Relaxed surfaces of PtSn9Cs4 (I4mm)

Miller indices refer to the conventional cell with roughly a = 10.8 Å, c = 9.9 Å. A slab's termination, or an adsorbate's site, needn't be the most stable one. Unless it was free, the lattice is the bulk crystal's, which may come from another functional.

A (101) slab (8 Cs, 2 Pt and 18 Sn atoms), relaxed in r2SCAN+rVV10 with the first 11 atoms held:
28
Lattice="9.2773 0 0 -2.5816 8.9109 0 0 0 31.0893" pbc="T T F"
Sn 1.58 2.647 12.576
Sn 4.593 6.657 12.576
Cs 7.127 1.616 13.395
Sn 4.015 3.954 13.9
Sn 1.58 5.784 14.231
Cs 3.213 0.482 15.545
Cs 7.127 5.69 15.545
Sn -0.408 2.319 16.999
Sn 4.355 8.658 16.999
Cs 3.213 4.556 17.694
Sn -2.103 8.551 18.276
Cs 4.744 0.99 8.666
Sn 3.484 6.292 9.582
Sn 1.842 3.61 9.65
Cs -1.928 8.145 10.313
Sn 4.917 4 10.921
Sn -0.167 5.002 11.721
Pt 2.569 5.047 11.828
Sn 1.732 7.64 11.855
Sn 5.023 1.356 18.972
Pt 7.738 1.133 19.209
Sn 7.123 3.744 19.242
Sn 0.659 2.546 19.938
Sn 3.941 7.763 19.924
Cs 0.309 6.719 20.608
Sn 6.493 8.856 21.328
Sn 6.566 1.614 21.62
Cs 5.135 5.085 22.316
